Relaxed structures: Pm-3m HoTl(111) on Fm-3m Au(111)

4 cells of HoTl(111) on 13 of Au(111), with [1-10] along [3-41]; the film is strained by −0.7% and −0.7% in the plane and +0.9% along its normal. The learned potential PET-MAD placed the film on the substrate, for up to three pairs of terminations. DFT then relaxed up to 6 Å on each side of the interface, with the rest of the substrate held and the rest of the film rigid, and the same atoms of each slab alone.

The interface (65 Au, 24 Ho and 24 Tl atoms), relaxed in r2SCAN+rVV10:
113
Lattice="-2.9074 10.0714 0 -7.2684 -7.5535 0 0 0 38.4" pbc="T T F"
Au -7.267 -5.878 7.198
Au -5.813 -3.36 7.198
Au -7.267 -0.842 7.198
Au -4.359 -0.842 7.198
Au -1.452 -0.842 7.198
Au -8.721 1.676 7.198
Au -5.813 1.676 7.198
Au -2.906 1.676 7.198
Au -7.267 4.194 7.198
Au -4.359 4.194 7.198
Au -1.452 4.194 7.198
Au -5.813 6.711 7.198
Au -2.906 6.711 7.198
Au -5.814 -5.04 9.626
Au -7.268 -2.522 9.626
Au -4.361 -2.522 9.626
Au -8.722 -0.004 9.626
Au -5.814 -0.004 9.626
Au -2.907 -0.004 9.626
Au -7.268 2.514 9.626
Au -4.361 2.514 9.626
Au -1.454 2.514 9.626
Au -5.814 5.032 9.626
Au -2.907 5.032 9.626
Au -4.361 7.549 9.626
Au -2.907 10.067 9.626
Au -7.268 -4.196 11.997
Au -4.361 -4.196 11.997
Au -8.722 -1.679 11.997
Au -5.815 -1.679 11.997
Au -2.907 -1.679 11.997
Au -7.268 0.839 11.997
Au -4.361 0.839 11.997
Au -1.454 0.839 11.997
Au -8.722 3.357 11.997
Au -5.815 3.357 11.997
Au -2.907 3.357 11.997
Au -4.361 5.875 11.997
Au -2.907 8.393 11.997
Au -4.303 -0.957 14.277
Au -8.74 1.666 14.293
Au -5.85 1.679 14.278
Au -2.876 1.712 14.308
Au -4.467 4.209 14.316
Au -1.499 4.32 14.304
Au -7.218 -5.82 14.443
Au -7.32 -0.855 14.403
Au -1.483 -0.88 14.369
Au -2.944 6.795 14.363
Au -5.852 6.679 14.533
Au -5.837 -3.352 14.621
Au -7.312 4.253 14.706
Au -5.635 -0.12 16.476
Au -4.433 2.49 16.599
Au -1.537 2.912 16.584
Au -3.43 5.284 16.615
Au -2.899 9.766 16.628
Au -2.892 0.035 16.66
Au -7.452 2.061 16.703
Au -7.285 -2.339 16.971
Ho -5.924 -5.101 17.245
Au -6.064 5.813 17.19
Ho -4.611 8.132 18.334
Au -4.705 -2.178 18.37
Au -2.097 6.612 18.529
Au -1.146 1.185 18.65
Au -6.09 3.228 18.689
Ho -3.079 3.614 18.946
Ho -6.678 0.101 18.997
Tl -9.011 2.165 19.745
Tl -7.383 -3.072 19.962
Tl -3.678 0.582 20.025
Tl -5.414 5.62 20.189
Ho -4.555 -2.258 21.195
Ho -0.854 1.63 21.332
Ho -2.401 6.667 21.264
Ho -6.098 2.738 21.389
Tl -1.665 -1.285 22.22
Tl -5.264 -5.146 22.329
Tl -6.764 -0.174 22.334
Tl -3.142 3.67 22.321
Ho -7.481 -3.064 23.391
Ho -3.854 0.708 23.413
Ho -8.958 1.97 23.396
Ho -5.28 5.81 23.427
Tl -4.577 -2.207 24.548
Tl -0.942 1.57 24.548
Tl -6.03 2.829 24.548
Tl -2.396 6.605 24.548
Ho -5.303 -5.144 25.635
Ho -1.669 -1.368 25.635
Ho -6.757 -0.109 25.635
Ho -3.123 3.668 25.635
Tl -7.484 -3.044 26.745
Tl -3.849 0.733 26.745
Tl -8.937 1.992 26.745
Tl -5.303 5.768 26.745
Ho -4.582 -2.208 27.827
Ho -0.947 1.569 27.827
Ho -6.035 2.828 27.827
Ho -2.401 6.604 27.827
Tl -5.308 -5.143 29.174
Tl -1.674 -1.367 29.174
Tl -6.762 -0.108 29.174
Tl -3.128 3.669 29.174
Ho -7.485 -3.045 30.081
Ho -3.85 0.732 30.081
Ho -8.938 1.991 30.081
Ho -5.304 5.768 30.081
Tl -4.575 -2.202 31.026
Tl -0.94 1.575 31.026
Tl -6.028 2.834 31.026
Tl -2.394 6.61 31.026

The strained slab of Pm-3m HoTl(111) alone (24 Ho and 24 Tl atoms), relaxed in r2SCAN+rVV10:
48
Lattice="-2.9074 10.0714 0 -7.2684 -7.5535 0 0 0 25.6" pbc="T T F"
Ho -5.321 -5.132 6.995
Ho -1.688 -1.357 6.996
Ho -6.776 -0.097 6.992
Ho -3.143 3.681 6.995
Tl -7.503 -3.035 7.474
Tl -3.868 0.742 7.473
Tl -8.956 2.001 7.473
Tl -5.322 5.778 7.479
Ho -4.601 -2.201 8.858
Ho -0.963 1.574 8.855
Ho -6.051 2.828 8.858
Ho -2.412 6.609 8.858
Tl -5.321 -5.141 10.071
Tl -1.688 -1.364 10.071
Tl -6.776 -0.105 10.072
Tl -3.143 3.672 10.072
Ho -7.503 -3.045 11.096
Ho -3.866 0.734 11.095
Ho -8.958 1.994 11.095
Ho -5.322 5.771 11.094
Tl -4.592 -2.198 12.213
Tl -0.958 1.578 12.213
Tl -6.046 2.837 12.213
Tl -2.412 6.614 12.213
Ho -5.319 -5.136 13.3
Ho -1.685 -1.359 13.3
Ho -6.773 -0.1 13.3
Ho -3.139 3.677 13.3
Tl -7.499 -3.035 14.41
Tl -3.865 0.741 14.41
Tl -8.953 2 14.41
Tl -5.319 5.777 14.41
Ho -4.597 -2.2 15.492
Ho -0.963 1.577 15.492
Ho -6.051 2.836 15.492
Ho -2.417 6.613 15.492
Tl -5.324 -5.135 16.839
Tl -1.69 -1.358 16.839
Tl -6.778 -0.099 16.839
Tl -3.144 3.678 16.839
Ho -7.5 -3.036 17.745
Ho -3.866 0.741 17.745
Ho -8.954 2 17.745
Ho -5.32 5.776 17.745
Tl -4.59 -2.194 18.691
Tl -0.956 1.583 18.691
Tl -6.044 2.842 18.691
Tl -2.41 6.619 18.691

The interface (65 Au, 24 Ho and 24 Tl atoms), relaxed in r2SCAN+rVV10:
113
Lattice="-2.9074 10.0714 0 -7.2684 -7.5535 0 0 0 38.4" pbc="T T F"
Au -7.267 -5.878 7.448
Au -5.813 -3.36 7.448
Au -7.267 -0.842 7.448
Au -4.359 -0.842 7.448
Au -1.452 -0.842 7.448
Au -8.721 1.676 7.448
Au -5.813 1.676 7.448
Au -2.906 1.676 7.448
Au -7.267 4.194 7.448
Au -4.359 4.194 7.448
Au -1.452 4.194 7.448
Au -5.813 6.711 7.448
Au -2.906 6.711 7.448
Au -5.814 -5.04 9.876
Au -7.268 -2.522 9.876
Au -4.361 -2.522 9.876
Au -8.722 -0.004 9.876
Au -5.814 -0.004 9.876
Au -2.907 -0.004 9.876
Au -7.268 2.514 9.876
Au -4.361 2.514 9.876
Au -1.454 2.514 9.876
Au -5.814 5.032 9.876
Au -2.907 5.032 9.876
Au -4.361 7.549 9.876
Au -2.907 10.067 9.876
Au -7.268 -4.196 12.247
Au -4.361 -4.196 12.247
Au -8.722 -1.679 12.247
Au -5.815 -1.679 12.247
Au -2.907 -1.679 12.247
Au -7.268 0.839 12.247
Au -4.361 0.839 12.247
Au -1.454 0.839 12.247
Au -8.722 3.357 12.247
Au -5.815 3.357 12.247
Au -2.907 3.357 12.247
Au -4.361 5.875 12.247
Au -2.907 8.393 12.247
Au -7.24 -5.84 14.628
Au -5.784 -3.361 14.635
Au -7.259 -0.852 14.6
Au -4.319 -0.875 14.62
Au -1.434 -0.808 14.605
Au -5.773 1.648 14.603
Au -8.705 1.665 14.599
Au -2.892 1.669 14.631
Au -7.271 4.202 14.635
Au -4.393 4.179 14.625
Au -1.482 4.175 14.601
Au -5.796 6.692 14.646
Au -2.895 6.72 14.594
Au -7.368 -2.548 16.946
Au -7.18 2.42 16.943
Au -5.758 -0.092 16.982
Au -10.1 2.591 16.987
Au -2.979 5.063 16.969
Au -4.291 7.675 16.965
Au -8.694 -0.002 17.148
Au -2.886 -0.018 17.101
Au -4.368 2.53 17.099
Au -1.427 2.536 17.115
Au -5.81 -4.923 17.188
Au -4.244 -2.558 17.158
Au -5.887 4.971 17.164
Tl -6.106 -1.685 19.327
Tl -8.556 3.086 19.333
Tl -4.207 6.158 19.328
Ho -1.134 -0.823 19.484
Ho -5.965 1.396 19.452
Tl -2.897 1.703 19.451
Ho -1.605 4.49 19.46
Ho -4.352 -4.205 19.722
Tl -8.713 0.011 21.027
Tl -7.282 -5.107 21.285
Tl -3.698 -1.19 21.292
Tl -4.985 3.788 21.28
Ho -6.575 -2.109 22.258
Ho -7.987 2.901 22.26
Ho -4.334 6.735 22.259
Ho -2.903 1.67 22.372
Tl -4.353 -4.195 23.324
Tl -0.688 -0.429 23.331
Tl -5.843 0.819 23.309
Tl -2.184 4.652 23.328
Ho -7.27 -5.038 24.476
Ho -3.636 -1.261 24.476
Ho -8.723 -0.002 24.476
Ho -5.089 3.775 24.476
Tl -6.543 -2.1 25.563
Tl -2.909 1.676 25.563
Tl -7.997 2.935 25.563
Tl -4.362 6.712 25.563
Ho -4.363 -4.202 26.697
Ho -0.729 -0.426 26.697
Ho -5.817 0.833 26.697
Ho -2.183 4.61 26.697
Tl -7.271 -5.039 27.726
Tl -3.637 -1.262 27.726
Tl -8.725 -0.004 27.726
Tl -5.091 3.773 27.726
Ho -6.544 -2.103 28.926
Ho -2.91 1.674 28.926
Ho -7.997 2.933 28.926
Ho -4.363 6.709 28.926
Tl -4.361 -4.199 30.312
Tl -0.727 -0.422 30.312
Tl -5.815 0.837 30.312
Tl -2.181 4.614 30.312
Ho -7.269 -5.039 30.851
Ho -3.635 -1.262 30.851
Ho -8.723 -0.003 30.851
Ho -5.088 3.774 30.851

The strained slab of Pm-3m HoTl(111) alone (24 Ho and 24 Tl atoms), relaxed in r2SCAN+rVV10:
48
Lattice="-2.9074 10.0714 0 -7.2684 -7.5535 0 0 0 25.6" pbc="T T F"
Tl -6.534 -2.101 7.025
Tl -2.901 1.675 7.025
Tl -7.99 2.934 7.025
Tl -4.355 6.71 7.025
Ho -4.355 -4.203 8.053
Ho -0.722 -0.427 8.054
Ho -5.81 0.835 8.052
Ho -2.174 4.61 8.051
Tl -7.264 -5.046 8.901
Tl -3.631 -1.269 8.901
Tl -8.717 -0.01 8.902
Tl -5.082 3.768 8.903
Ho -6.535 -2.102 10.214
Ho -2.9 1.675 10.214
Ho -7.988 2.934 10.214
Ho -4.354 6.711 10.214
Tl -4.354 -4.2 11.279
Tl -0.719 -0.423 11.279
Tl -5.807 0.835 11.278
Tl -2.173 4.612 11.278
Ho -7.258 -5.033 12.328
Ho -3.624 -1.256 12.328
Ho -8.712 0.003 12.328
Ho -5.078 3.779 12.328
Tl -6.531 -2.096 13.415
Tl -2.897 1.681 13.415
Tl -7.985 2.94 13.415
Tl -4.351 6.717 13.415
Ho -4.352 -4.198 14.549
Ho -0.717 -0.421 14.549
Ho -5.805 0.838 14.549
Ho -2.171 4.615 14.549
Tl -7.26 -5.034 15.578
Tl -3.625 -1.258 15.578
Tl -8.713 0.001 15.578
Tl -5.079 3.778 15.578
Ho -6.532 -2.098 16.778
Ho -2.898 1.679 16.778
Ho -7.986 2.938 16.778
Ho -4.352 6.714 16.778
Tl -4.35 -4.194 18.165
Tl -0.716 -0.417 18.165
Tl -5.803 0.842 18.165
Tl -2.169 4.618 18.165
Ho -7.257 -5.034 18.703
Ho -3.623 -1.257 18.703
Ho -8.711 0.002 18.703
Ho -5.077 3.778 18.703
